Relaxed structures: I4/mmm WSi2(001) on I41md NbP(001)

1 cell of WSi2(001) on 1 of NbP(001), with [010] along [010]; the film is strained by +4.1% and +4.1% in the plane and −1.4% along its normal. The learned potential PET-MAD placed the film on the substrate, for up to three pairs of terminations. DFT then relaxed up to 6 Å on each side of the interface, with the rest of the substrate held and the rest of the film rigid, and the same atoms of each slab alone.

The interface (5 Nb, 5 P, 6 Si and 3 W atoms), relaxed in r2SCAN+rVV10:
19
Lattice="3.3343 0 0 0 3.3343 0 0 0 38.4" pbc="T T F"
P 1.668 1.659 7.167
Nb 0.003 3.326 8.05
P 0.002 1.66 9.987
Nb 1.668 3.328 10.952
P 0 0 12.842
Nb 1.667 1.667 13.785
P 1.666 0 15.69
Nb 3.333 1.667 16.642
P 1.665 1.668 18.542
Nb 3.332 0.001 19.464
Si 3.331 1.668 21.359
W 1.664 0.002 22.445
Si 3.33 1.669 23.768
Si 1.663 0.002 25.034
W 3.33 1.669 26.315
Si 1.665 0.001 27.574
Si 3.33 1.666 28.852
W 1.66 3.333 30.122
Si 3.329 1.664 31.295

The strained slab of I4/mmm WSi2(001) alone (6 Si and 3 W atoms), relaxed in r2SCAN+rVV10:
9
Lattice="3.3343 0 0 0 3.3343 0 0 0 23.04" pbc="T T F"
Si 3.325 1.673 6.532
W 1.657 0.006 7.693
Si 3.325 1.673 8.97
Si 1.658 0.006 10.234
W 3.324 1.673 11.523
Si 1.659 0.006 12.782
Si 3.324 1.671 14.061
W 1.654 0.003 15.33
Si 3.323 1.669 16.503
